Relaxed point defects in GaIn4Na5Mg10Te20 (P21)

Each is one defect in a periodic cell, named by the atoms that it adds and removes. Nearby atoms may have rearranged, and its site needn't be the most stable one. Unless it was free, the lattice is the bulk crystal's, which may come from another functional.

Mg in place of one Te atom (Ga4In16Mg41Na20Te79, charge +4), relaxed in r2SCAN+rVV10:
160
Lattice="0 15.0461 0 -2.6814 0 18.208 20.5352 0 -0.0066" pbc="T T T"
Na 2.541 3.676 0.231
Te 2.713 6.709 0.243
Na 2.581 11.462 0.313
Te 2.708 14.461 0.257
Te 5.422 2.757 0.675
Te 5.4 10.398 0.672
Mg 5.436 14.928 0.67
Mg 5.284 7.623 0.78
Te 13.402 2.717 1.246
Te 10.83 6.478 1.164
Te 13.34 10.235 1.169
Te 10.804 14.037 1.245
Mg 10.825 3.69 1.302
In 13.45 7.456 1.434
Mg 10.743 11.253 1.358
In 13.44 14.966 1.441
In 18.921 11.188 2.227
In 18.884 3.742 2.267
Te 18.953 6.535 2.253
Mg 1.043 7.458 2.413
Te 19.014 13.981 2.39
Te 0.988 10.227 2.516
Mg 1.061 15.027 2.468
Te 0.925 2.763 2.582
Mg 6.4 3.765 3.154
Te 6.266 6.562 3.154
Mg 6.445 11.201 3.16
Te 6.29 14.015 3.163
Te 9.084 3.031 3.424
Te 9.106 10.38 3.458
Na 9.113 15.043 3.526
Na 9.191 7.333 3.557
Na 14.424 11.185 3.84
Te 14.455 6.614 3.904
Te 14.467 14.222 3.937
Na 14.452 3.55 3.975
Mg 17.126 7.442 4.179
Te 17.253 10.22 4.234
Te 17.321 2.695 4.287
Mg 17.167 14.948 4.253
Te 2.254 6.498 4.739
Te 4.546 2.553 4.794
Te 2.289 14.003 4.765
Mg 2.005 3.718 4.946
Mg 2.099 11.209 4.858
Ga 4.66 7.453 5.039
Te 4.664 10.083 5.02
Ga 4.689 14.98 5.003
In 10.154 11.174 5.943
In 10.124 3.716 5.96
Mg 12.905 7.476 6.078
Te 10.207 13.967 6.102
Mg 12.836 14.9 6.131
Te 12.66 2.653 6.243
Te 10.278 6.489 6.239
Te 12.765 10.247 6.193
Te 18.114 6.475 6.608
Mg 18.303 3.702 6.668
Mg 18.155 11.176 6.679
Te 18.094 13.96 6.687
Na 0.384 7.52 6.866
Na 0.377 15 6.89
Te 0.368 10.548 6.969
Te 0.451 2.995 7.173
Te 5.615 6.538 7.352
Te 5.654 14.376 7.408
Na 5.53 3.342 7.467
Na 5.831 11.356 7.52
Mg 8.24 7.44 7.849
Mg 8.363 15.015 7.894
Te 8.479 2.76 8.018
Te 8.562 10.191 8.029
Te 16.358 2.735 8.402
Mg 13.789 3.763 8.525
Te 13.893 6.535 8.508
Te 13.896 13.883 8.5
Mg 13.85 11.073 8.628
In 16.427 14.998 8.635
In 16.534 7.365 8.697
Te 16.509 10.165 8.704
Mg 4.113 7.572 9.444
In 1.367 11.47 9.383
Mg 4.13 0.094 9.644
In 1.448 3.886 9.638
Te 1.43 6.707 9.602
Te 1.468 14.245 9.617
Te 3.978 10.385 9.751
Te 4.054 2.892 10.106
Te 9.303 14.04 10.337
Te 8.575 6.171 10.373
Mg 9.612 11.267 10.376
Mg 9.628 3.432 10.478
Na 11.735 7.17 10.601
Na 12.166 14.974 10.707
Te 12.327 2.97 10.798
Te 12.206 10.289 10.813
Na 17.65 2.924 11.037
Mg 6.189 4.451 11.019
Te 17.548 6.344 11.182
Te 17.538 14.506 11.199
Na 17.409 11.484 11.271
Mg -0.554 7.608 11.415
Te -0.259 10.41 11.469
Mg -0.305 0.112 11.587
Na 2.348 8.822 11.801
Te 0.101 2.904 11.884
Te 5.046 14.09 12.092
Te 4.92 6.738 12.181
Mg 5.063 11.313 12.179
Te 7.703 10.462 12.299
Te 7.778 2.694 12.402
In 7.691 14.929 12.421
In 7.591 7.721 12.529
Ga 13.227 11.125 13.107
Ga 13.25 3.731 13.162
Te 13.202 6.362 13.215
Mg 15.805 7.393 13.157
Te 13.263 13.774 13.256
Mg 15.765 15.038 13.332
Te 15.695 2.812 13.415
Te 15.672 10.18 13.369
Mg -1.243 4.631 13.698
Te 0.742 6.729 13.895
Mg 0.686 11.293 13.961
Te 0.707 14.064 13.952
Na 3.313 0.543 14.087
Te 3.395 10.286 14.365
Mg 3.428 7.392 14.51
Na 8.962 3.81 14.922
Te 8.733 6.817 14.893
Te 8.769 14.306 14.924
Te 11.75 2.681 15.028
Na 8.923 11.285 14.965
Mg 11.498 7.479 15.145
Te 11.733 10.247 15.058
Mg 11.523 14.914 15.134
Te 17.331 6.265 15.284
Te 16.919 14.026 15.657
Te -1.152 2.762 15.789
Mg 16.677 11.241 15.755
Mg 16.725 3.484 15.921
Te -1.15 10.455 15.863
In -1.03 15.006 15.918
In -0.877 7.719 16.029
Te 4.359 14.133 16.719
In 4.394 11.335 16.885
Te 7.074 2.703 17.05
Te 4.472 6.653 16.98
Mg 7.196 7.64 17.066
Te 6.981 10.399 17.118
Mg 7.042 14.875 17.054
Mg 12.478 3.698 17.524
In 4.723 3.923 17.497
Te 12.371 6.479 17.573
Na 15.34 7.215 17.631
Mg 12.585 11.165 17.562
Te 12.361 13.954 17.606
Te 15.105 2.909 18.033
Te 15.231 10.311 17.95
Na 15.196 14.92 17.981

Mg in place of one Te atom (Ga4In16Mg41Na20Te79, charge -2), relaxed in r2SCAN+rVV10:
160
Lattice="0 15.0461 0 -2.6814 0 18.208 20.5352 0 -0.0066" pbc="T T T"
Na 2.653 10.765 0.263
Te 2.676 14.014 0.313
Mg 5.246 0.074 0.635
Te 5.331 2.839 0.59
Mg 5.343 7.616 0.657
Te 5.611 10.424 0.68
Te 10.867 6.593 1.147
Te 13.373 2.85 1.242
Mg 10.727 3.795 1.173
Mg 10.755 11.319 1.238
Te 10.851 14.105 1.166
Te 13.384 10.368 1.272
In 13.441 0.054 1.42
In 13.447 7.568 1.438
Te 1.071 2.837 2.223
In 18.992 3.818 2.181
In 18.888 11.32 2.248
Mg 1.212 7.576 2.328
Mg 1.166 0.02 2.411
Te 19.089 6.599 2.483
Te 19.044 14.111 2.45
Te 0.908 10.347 2.668
Mg 6.353 3.743 2.967
Mg 6.453 11.335 3.131
Te 6.194 14.119 3.109
Te 6.222 6.568 3.157
Na 9.049 0.026 3.387
Te 9.088 3.06 3.353
Na 9.089 7.467 3.419
Te 9.143 10.528 3.414
Na 14.485 3.749 3.893
Te 14.502 6.787 3.934
Na 14.426 11.274 3.949
Te 14.502 14.317 3.916
Te 17.321 2.788 4.176
Mg 17.198 0.001 4.314
Mg 17.186 7.561 4.3
Te 17.26 10.352 4.31
Mg 2.103 3.723 4.662
Te 2.297 6.533 4.71
Te 4.661 2.613 4.901
Te 4.612 10.158 4.895
Te 2.243 14.135 4.852
Mg 2.057 11.325 4.979
Ga 4.694 7.514 5.051
Ga 4.702 15.029 5.055
In 10.142 3.759 5.843
In 10.203 11.287 5.891
Te 10.245 14.089 5.993
Mg 12.863 0.02 6.073
Te 10.251 6.555 6.071
Mg 12.894 7.491 6.139
Te 12.745 2.81 6.189
Te 12.778 10.284 6.274
Mg 18.167 3.761 6.635
Te 18.068 6.55 6.746
Mg 18.261 11.274 6.736
Te 18.168 14.077 6.749
Te 0.34 3.111 6.768
Na 0.446 7.334 6.951
Te 0.381 10.398 7.047
Na 0.475 0.097 7.124
Na 5.88 3.906 7.322
Te 5.719 14.132 7.344
Te 5.631 6.882 7.475
Na 5.705 11.062 7.55
Mg 8.356 14.982 7.848
Te 8.571 2.725 7.908
Mg 8.353 7.504 7.895
Te 8.594 10.288 7.933
Te 13.907 14.051 8.446
Te 13.976 6.549 8.536
Te 16.392 2.744 8.557
Mg 13.791 3.757 8.6
Te 16.473 10.357 8.688
Mg 13.825 11.267 8.668
In 16.512 14.992 8.797
In 16.579 7.558 8.87
Te 3.908 2.55 9.138
In 1.392 3.74 9.311
Mg 4.074 14.84 9.528
In 1.407 11.045 9.571
Te 1.384 6.505 9.719
Te 1.468 13.848 9.686
Mg 4.047 7.352 9.838
Te 4.033 10.167 9.888
Mg 9.489 3.744 10.339
Te 9.295 14.002 10.284
Te 9.196 6.522 10.356
Mg 9.477 11.221 10.4
Na 12.048 7.463 10.679
Na 12.108 15.023 10.67
Te 12.172 3.019 10.791
Te 12.176 10.513 10.84
Te -0.531 2.549 10.964
Na 17.309 3.925 11.2
Te 17.43 14.073 11.289
Te 17.602 6.904 11.402
Na 17.653 10.936 11.427
Mg -0.424 14.868 11.451
Mg 4.908 3.071 11.661
Te -0.003 10.084 11.749
Te 5.063 6.093 12.15
Mg -0.116 7.212 12.06
Te 5.084 14.17 12.062
Te 7.648 2.75 12.168
Te 7.563 10.299 12.213
Mg 4.976 11.366 12.221
In 7.529 7.464 12.43
In 7.748 15.021 12.361
Ga 13.113 3.77 13.157
Ga 13.148 11.268 13.187
Mg 15.734 0.017 13.319
Te 13.166 6.401 13.28
Te 13.168 13.915 13.277
Te 15.542 2.819 13.383
Mg 15.761 7.455 13.503
Te 15.539 10.284 13.489
Mg 0.279 2.837 13.579
Mg 3.311 4.057 13.756
Te 0.953 5.491 14.042
Mg 0.749 11.658 13.964
Te 0.711 14.52 13.993
Na 3.646 0.757 14.28
Na 3.275 7.551 14.389
Te 3.331 10.603 14.355
Na 8.776 11.236 14.798
Na 8.63 3.737 14.881
Te 8.708 6.804 14.901
Te 8.731 14.276 14.878
Te 11.566 2.824 15.052
Te 11.626 10.335 15.105
Mg 11.421 0.007 15.155
Mg 11.41 7.525 15.16
In -0.759 8.03 15.202
Mg 16.758 3.865 15.709
Te 17.144 6.59 15.68
Te 16.704 14.182 15.741
Te -1.193 10.972 15.772
Mg 16.66 11.409 15.796
Te -1.275 2.628 15.865
In -1.16 14.89 16.125
In 4.147 3.684 16.463
In 4.427 11.444 16.794
Te 4.414 14.242 16.881
Mg 7.07 0.094 17.019
Te 4.465 6.582 17.038
Mg 7.008 7.599 17.019
Te 6.864 2.826 17.117
Te 7.006 10.404 17.064
Mg 12.467 3.827 17.52
Te 12.408 6.622 17.602
Mg 12.531 11.3 17.577
Te 12.392 14.104 17.597
Te 15.151 3.142 17.912
Na 15.355 7.367 17.936
Te 15.173 10.462 17.997
Na 15.17 0.145 18.115
Na 0.038 4.268 18.094
Te -0.014 7.292 18.204

Mg in place of one Te atom (Ga4In16Mg41Na20Te79, charge +3, atomic moments summing to 0.5 μB), loosely relaxed in r2SCAN+rVV10:
160
Lattice="0 15.0461 0 -2.6814 0 18.208 20.5352 0 -0.0066" pbc="T T T"
In 7.764 4.144 0.097
Na 2.642 3.722 0.249
Te 2.722 6.753 0.235
Na 2.579 11.376 0.287
Te 2.708 14.373 0.262
Te 5.423 2.674 0.539
Mg 5.36 7.609 0.686
Te 5.404 10.385 0.68
Mg 5.436 14.938 0.716
Te 10.83 6.383 1.089
Te 13.325 10.216 1.142
Mg 10.878 3.554 1.157
Te 10.834 14.026 1.279
Te 13.494 2.713 1.352
In 13.402 7.433 1.383
Mg 10.734 11.246 1.357
In 13.466 14.959 1.459
In 18.906 11.193 2.22
In 18.904 3.734 2.26
Te 18.958 6.527 2.264
Mg 1.052 7.451 2.409
Te 19.014 13.985 2.394
Mg 1.077 15.015 2.448
Te 0.951 2.757 2.548
Te 0.962 10.222 2.517
Mg 6.246 3.622 3.04
Te 6.204 6.46 3.095
Mg 6.452 11.2 3.146
Te 6.294 14.009 3.214
Te 9.045 3.08 3.35
Te 9.101 10.316 3.441
Na 9.106 0.055 3.513
Na 9.134 7.225 3.466
Na 14.401 11.141 3.813
Te 14.435 6.646 3.871
Te 14.485 14.179 3.954
Na 14.485 3.604 4.075
Mg 17.109 7.447 4.164
Te 17.244 10.226 4.236
Te 17.349 2.687 4.292
Mg 17.17 14.94 4.269
Te 2.234 6.482 4.74
Mg 2.1 11.197 4.846
Te 2.281 13.987 4.761
Te 4.557 2.537 4.927
Mg 2.015 3.694 4.929
Ga 4.657 7.42 4.98
Te 4.658 10.054 4.975
Ga 4.681 14.961 5.051
In 10.082 3.687 5.9
In 10.14 11.161 5.909
Mg 12.868 7.47 6.045
Te 10.189 13.955 6.077
Mg 12.825 14.882 6.118
Te 12.625 2.632 6.245
Te 10.248 6.469 6.177
Te 12.756 10.244 6.185
Te 18.083 6.492 6.603
Mg 18.298 3.722 6.674
Mg 18.159 11.185 6.676
Te 18.118 13.971 6.705
Na 0.361 7.513 6.857
Na 0.399 15.032 6.884
Te 0.367 10.545 6.966
Te 0.446 3.026 7.174
Te 5.617 6.585 7.332
Na 5.57 3.451 7.527
Na 5.839 11.293 7.481
Te 5.636 14.314 7.452
Mg 8.253 7.431 7.828
Mg 8.341 14.994 7.884
Te 8.482 2.739 8
Te 8.581 10.182 8.021
Te 16.334 2.744 8.387
Mg 13.758 3.765 8.517
Te 13.866 6.54 8.477
Te 13.897 13.894 8.497
Mg 13.835 11.086 8.613
In 16.432 15.008 8.64
In 16.503 7.391 8.693
Te 16.497 10.194 8.702
Mg 4.115 7.614 9.421
In 1.363 11.495 9.372
In 1.464 3.917 9.635
Te 1.429 6.739 9.595
Te 1.468 14.27 9.613
Mg 4.139 0.105 9.682
Te 3.974 10.427 9.746
Te 4.057 2.907 10.123
Te 9.283 14.047 10.338
Te 8.576 6.173 10.359
Mg 9.606 11.278 10.37
Mg 9.621 3.44 10.458
Na 11.728 7.17 10.598
Na 12.144 14.975 10.696
Te 12.318 2.972 10.802
Te 12.203 10.297 10.805
Na 17.638 2.977 11.021
Mg 6.182 4.462 11.085
Te 17.522 6.377 11.156
Te 17.551 14.524 11.203
Na 17.411 11.503 11.275
Mg -0.57 7.634 11.404
Te -0.258 10.439 11.462
Mg -0.286 0.133 11.6
Na 2.346 8.85 11.791
Te 0.077 2.928 11.859
Te 4.912 6.777 12.143
Mg 5.046 11.366 12.184
Te 5.025 14.146 12.158
Te 7.682 10.473 12.267
Te 7.816 2.705 12.42
In 7.691 14.94 12.447
In 7.587 7.729 12.517
Ga 13.225 11.135 13.099
Ga 13.237 3.728 13.171
Te 13.198 6.363 13.21
Mg 15.8 7.402 13.159
Te 13.264 13.783 13.246
Mg 15.767 15.042 13.33
Te 15.686 2.813 13.407
Te 15.669 10.192 13.368
Mg -1.166 4.621 13.753
Te 0.731 6.768 13.867
Mg 0.701 11.343 13.951
Te 0.762 14.118 13.961
Na 3.402 0.608 14.31
Te 3.388 10.324 14.343
Mg 3.432 7.424 14.496
Te 8.717 6.849 14.888
Na 8.899 11.218 14.944
Te 8.779 14.242 14.921
Te 11.734 2.674 15.033
Na 8.941 3.833 14.99
Te 11.733 10.246 15.044
Mg 11.481 7.475 15.138
Mg 11.509 14.902 15.131
Te 17.338 6.255 15.267
Te 16.933 14.039 15.65
Te -1.149 2.759 15.839
Te -1.164 10.463 15.816
Mg 16.668 11.259 15.758
Mg 16.73 3.481 15.912
In -1 15.001 15.938
In -0.878 7.728 16.02
Te 4.405 14.086 16.814
Te 4.435 6.642 16.895
In 4.408 11.306 16.899
Te 7.038 2.643 16.974
Mg 7.081 7.616 17.051
Te 6.995 10.38 17.127
Mg 7.084 14.9 17.082
Mg 12.467 3.679 17.537
Te 12.375 6.465 17.556
Na 15.347 7.187 17.645
Mg 12.57 11.163 17.551
Te 12.372 13.951 17.604
Te 15.218 10.304 17.943
Te 15.11 2.916 18.027
Na 15.204 14.925 17.978

Mg in place of one Te atom (Ga4In16Mg41Na20Te79, charge +1, atomic moments summing to 0.4 μB), relaxed in r2SCAN+rVV10:
160
Lattice="0 15.0461 0 -2.6814 0 18.208 20.5352 0 -0.0066" pbc="T T T"
Na 2.321 11.62 0.114
Na 3.023 3.399 0.183
Te 2.73 6.622 0.196
Te 2.75 14.691 0.206
Mg 5.246 7.761 0.647
Te 5.36 10.691 0.609
Mg 5.217 13.617 0.661
Mg 8.087 1.03 1.061
Te 10.709 14.232 1.146
Mg 10.692 3.733 1.218
Te 10.829 6.523 1.171
Te 13.33 10.332 1.214
Te 13.349 2.883 1.258
Mg 10.753 11.398 1.283
In 13.413 7.516 1.442
In 13.4 0.112 1.462
In 18.877 3.794 2.145
In 18.94 11.286 2.2
Mg 1.062 0.107 2.423
Te 0.964 2.886 2.413
Te 19.004 6.579 2.366
Mg 1.129 7.455 2.355
Te 0.998 10.267 2.422
Te 19.024 14.084 2.414
Mg 6.371 3.783 2.552
Te 6.173 6.592 3.024
Te 6.417 14.171 3.102
Mg 6.496 11.3 3.163
Te 8.935 2.813 3.27
Na 9.026 7.604 3.332
Te 9.176 10.643 3.46
Na 9.349 14.728 3.817
Te 14.474 6.785 3.929
Na 14.433 11.183 3.899
Te 14.438 14.249 3.899
Na 14.469 3.743 3.961
Te 17.315 2.782 4.219
Te 17.302 10.302 4.213
Mg 17.137 -0.001 4.256
Mg 17.171 7.507 4.264
Te 4.639 2.725 4.529
Te 2.396 14.04 4.602
Mg 2.03 3.808 4.808
Te 2.26 6.6 4.767
Mg 2.134 11.223 4.777
Ga 4.721 0.13 4.92
Te 4.699 10.119 4.922
Ga 4.721 7.454 5.039
In 10.118 3.729 5.845
Te 10.154 6.562 5.932
In 10.174 11.232 6.042
Mg 12.789 7.465 6.088
Mg 12.953 0.008 6.15
Te 12.738 2.766 6.225
Te 12.753 10.261 6.247
Te 10.371 14 6.42
Mg 18.228 11.303 6.638
Mg 18.28 3.734 6.655
Te 18.096 6.52 6.686
Te 18.1 14.087 6.678
Na 0.467 14.935 6.787
Na 0.373 7.575 6.922
Te 0.41 10.61 6.898
Te 0.444 2.954 6.955
Na 5.614 3.595 7.33
Te 5.628 14.479 7.312
Te 5.65 6.675 7.376
Na 5.731 11.429 7.473
Mg 8.302 0.104 7.914
Mg 8.333 7.436 7.859
Te 8.482 2.857 7.964
Te 8.467 10.241 7.979
Te 13.863 6.506 8.465
Te 16.43 10.296 8.524
Te 13.984 14.073 8.525
Te 16.444 2.818 8.56
Mg 13.785 3.716 8.628
Mg 13.821 11.288 8.616
In 16.454 7.498 8.715
In 16.558 0.036 8.776
In 1.445 11.344 9.403
In 1.431 3.785 9.456
Te 1.453 14.142 9.526
Mg 4.051 0.092 9.63
Te 1.431 6.584 9.566
Mg 4.058 7.526 9.564
Te 4.018 10.329 9.703
Te 4.032 2.87 9.856
Te 9.295 6.547 10.324
Te 9.173 14.09 10.325
Mg 9.432 3.758 10.436
Mg 9.429 11.299 10.383
Na 12.115 7.559 10.691
Na 12.06 14.941 10.696
Te 12.129 2.96 10.804
Te 12.142 10.599 10.79
Te 17.489 6.76 11.208
Na 17.465 11.261 11.182
Na 17.473 3.709 11.253
Te 17.573 14.305 11.263
Te -0.202 10.356 11.421
Mg -0.27 0.012 11.517
Te -0.19 2.798 11.495
Mg -0.372 7.569 11.458
Te 5.084 6.607 11.991
Mg 5 11.288 12.126
Te 5.01 14.097 12.057
Mg 4.949 3.832 12.342
Te 7.619 10.344 12.27
In 7.592 0.055 12.356
Te 7.589 2.846 12.357
In 7.672 7.54 12.36
Ga 13.112 3.734 13.127
Ga 13.153 11.269 13.139
Te 13.192 6.369 13.27
Mg 15.77 7.482 13.309
Te 15.575 10.293 13.337
Te 13.243 13.903 13.306
Mg 15.805 15.037 13.319
Te 15.543 2.784 13.398
Mg 0.719 3.836 13.91
Te 0.549 6.625 13.891
Mg 0.711 11.24 13.887
Te 0.708 14.046 13.936
Na 3.391 0.344 14.293
Te 3.383 10.424 14.277
Na 3.445 7.279 14.426
Te 3.344 3.312 14.626
Te 8.799 14.23 14.749
Te 8.697 6.78 14.873
Na 8.814 11.186 14.883
Mg 11.466 0.03 15.112
Te 11.579 2.822 15.059
Na 8.665 3.721 15.059
Mg 11.417 7.476 15.13
Te 11.672 10.283 15.06
Mg 16.72 3.767 15.738
Te 16.86 6.557 15.7
Mg 16.76 11.272 15.664
Te 16.948 14.07 15.676
In -1.023 0.08 15.808
Te -1.158 2.869 15.764
Te -1.152 10.307 15.754
In -1.064 7.499 15.965
In 4.457 11.344 16.669
Mg 7.232 0.025 16.797
Mg 7.081 7.579 17.036
Te 4.49 14.218 16.959
Te 6.639 2.741 17.199
Te 4.47 6.712 17.167
Te 6.999 10.385 17.154
Mg 12.504 3.773 17.52
Mg 12.48 11.288 17.537
In 3.81 3.858 17.551
Te 12.353 6.562 17.593
Te 12.235 14.082 17.6
Te 15.144 2.93 17.906
Te 15.181 10.611 17.901
Na 15.165 7.576 17.972
Na 15.145 14.913 17.963

Mg in place of one Te atom (Ga4In16Mg41Na20Te79, charge -1, atomic moments summing to 0.4 μB), relaxed in r2SCAN+rVV10:
160
Lattice="0 15.0461 0 -2.6814 0 18.208 20.5352 0 -0.0066" pbc="T T T"
Na 2.732 4.21 0.02
Te 2.687 7.227 0.037
Na 2.666 10.79 0.202
Te 2.675 14.014 0.275
Te 5.376 2.812 0.585
Mg 5.38 7.569 0.633
Mg 5.247 0.043 0.665
Te 5.608 10.383 0.663
Te 13.377 2.831 1.235
Mg 10.742 3.797 1.228
Te 10.847 6.588 1.158
Mg 10.76 11.292 1.249
Te 10.864 14.08 1.196
Te 13.39 10.36 1.284
In 13.452 0.036 1.433
In 13.437 7.563 1.444
In 18.99 3.812 2.181
In 18.883 11.318 2.243
Te 1.059 2.799 2.251
Mg 1.193 7.592 2.341
Te 19.028 14.11 2.428
Mg 1.152 15.029 2.395
Te 19.085 6.595 2.477
Te 0.923 10.365 2.618
Mg 6.371 3.732 2.981
Te 6.246 6.554 3.139
Mg 6.447 11.309 3.116
Te 6.197 14.097 3.129
Na 9.053 0.013 3.397
Te 9.09 3.042 3.378
Te 9.133 10.507 3.414
Na 9.114 7.454 3.464
Na 14.476 3.717 3.898
Te 14.488 6.761 3.932
Te 14.507 14.321 3.929
Na 14.438 11.287 3.955
Te 17.325 2.79 4.177
Mg 17.2 0.006 4.307
Mg 17.169 7.544 4.293
Te 17.268 10.333 4.3
Mg 2.097 3.714 4.669
Te 2.306 6.52 4.689
Te 2.239 14.118 4.831
Te 4.648 2.598 4.887
Te 4.609 10.142 4.885
Ga 4.698 7.504 5.023
Mg 2.054 11.313 4.953
Ga 4.69 15.015 5.057
In 10.131 3.749 5.872
In 10.192 11.274 5.889
Te 10.232 14.073 6.01
Mg 12.851 0.006 6.081
Te 10.253 6.54 6.113
Mg 12.892 7.488 6.136
Te 12.729 2.796 6.195
Te 12.768 10.28 6.261
Mg 18.178 3.749 6.637
Te 18.054 6.537 6.739
Mg 18.249 11.274 6.727
Te 18.151 14.07 6.739
Te 0.354 3.076 6.778
Na 0.41 7.358 6.862
Te 0.378 10.413 7.032
Na 0.448 0.056 7.082
Na 5.834 3.837 7.329
Te 5.631 6.829 7.438
Te 5.683 14.17 7.372
Na 5.704 11.102 7.515
Te 8.554 2.72 7.935
Mg 8.329 7.51 7.888
Te 8.573 10.286 7.934
Mg 8.342 14.973 7.855
Te 16.391 2.732 8.538
Te 13.965 6.547 8.536
Te 13.892 14.044 8.456
Mg 13.796 3.755 8.587
Te 16.466 10.358 8.681
Mg 13.813 11.259 8.658
In 16.56 7.565 8.848
In 16.496 14.984 8.786
Te 3.911 2.635 9.328
In 1.356 3.772 9.308
In 1.409 11.088 9.54
Te 1.39 6.545 9.612
Mg 4.073 14.896 9.572
Mg 4.039 7.41 9.737
Te 1.468 13.892 9.669
Te 4.033 10.208 9.86
Mg 9.524 3.726 10.347
Te 9.174 6.504 10.349
Te 9.257 13.992 10.304
Mg 9.474 11.208 10.4
Na 12.033 7.456 10.676
Na 12.076 14.997 10.675
Te 12.197 3 10.792
Te 12.168 10.502 10.834
Te -0.552 2.573 10.968
Na 17.275 3.936 11.167
Te 17.43 14.073 11.275
Te 17.593 6.91 11.38
Na 17.617 10.955 11.428
Mg -0.434 14.881 11.438
Mg 5.147 3.467 11.624
Te -0.013 10.142 11.725
Mg -0.139 7.29 11.874
Te 5.056 14.189 12.101
Te 7.727 2.758 12.248
Te 5.018 6.292 12.17
Te 7.56 10.273 12.223
Mg 4.98 11.374 12.208
In 7.72 15.008 12.384
In 7.601 7.462 12.453
Ga 13.138 3.756 13.156
Ga 13.131 11.259 13.181
Te 13.173 6.39 13.274
Te 13.172 13.902 13.274
Mg 15.74 15.044 13.311
Te 15.569 2.805 13.382
Mg 15.756 7.475 13.485
Te 15.525 10.291 13.493
Mg 0.274 2.934 13.561
Mg 3.324 4.204 13.852
Te 0.927 5.62 13.909
Mg 0.737 11.677 13.969
Te 0.706 14.523 13.979
Na 3.608 0.7 14.362
Na 3.164 7.692 14.418
Te 3.333 10.678 14.359
Na 8.763 11.237 14.811
Te 8.712 6.785 14.924
Te 8.735 14.271 14.885
Na 8.7 3.732 14.958
Te 11.607 2.799 15.056
Te 11.612 10.325 15.101
Mg 11.427 7.519 15.16
Mg 11.434 15.033 15.156
In -0.752 7.895 15.34
Mg 16.762 3.856 15.71
Te 17.121 6.593 15.677
Te -1.209 10.828 15.706
Te 16.766 14.176 15.723
Mg 16.661 11.404 15.797
Te -1.22 2.718 15.878
In -1.132 14.983 16.112
In 4.225 3.578 16.482
In 4.445 11.447 16.815
Te 4.435 6.515 16.936
Te 4.444 14.238 16.936
Mg 6.978 7.566 17.027
Mg 7.107 0.059 17.051
Te 7.004 10.37 17.073
Te 6.911 2.8 17.157
Mg 12.484 3.813 17.528
Te 12.395 6.607 17.608
Mg 12.524 11.282 17.574
Te 12.386 14.083 17.599
Te 15.168 3.119 17.912
Na 15.336 7.387 17.944
Te 15.172 10.466 17.989
Na 15.168 0.109 18.07
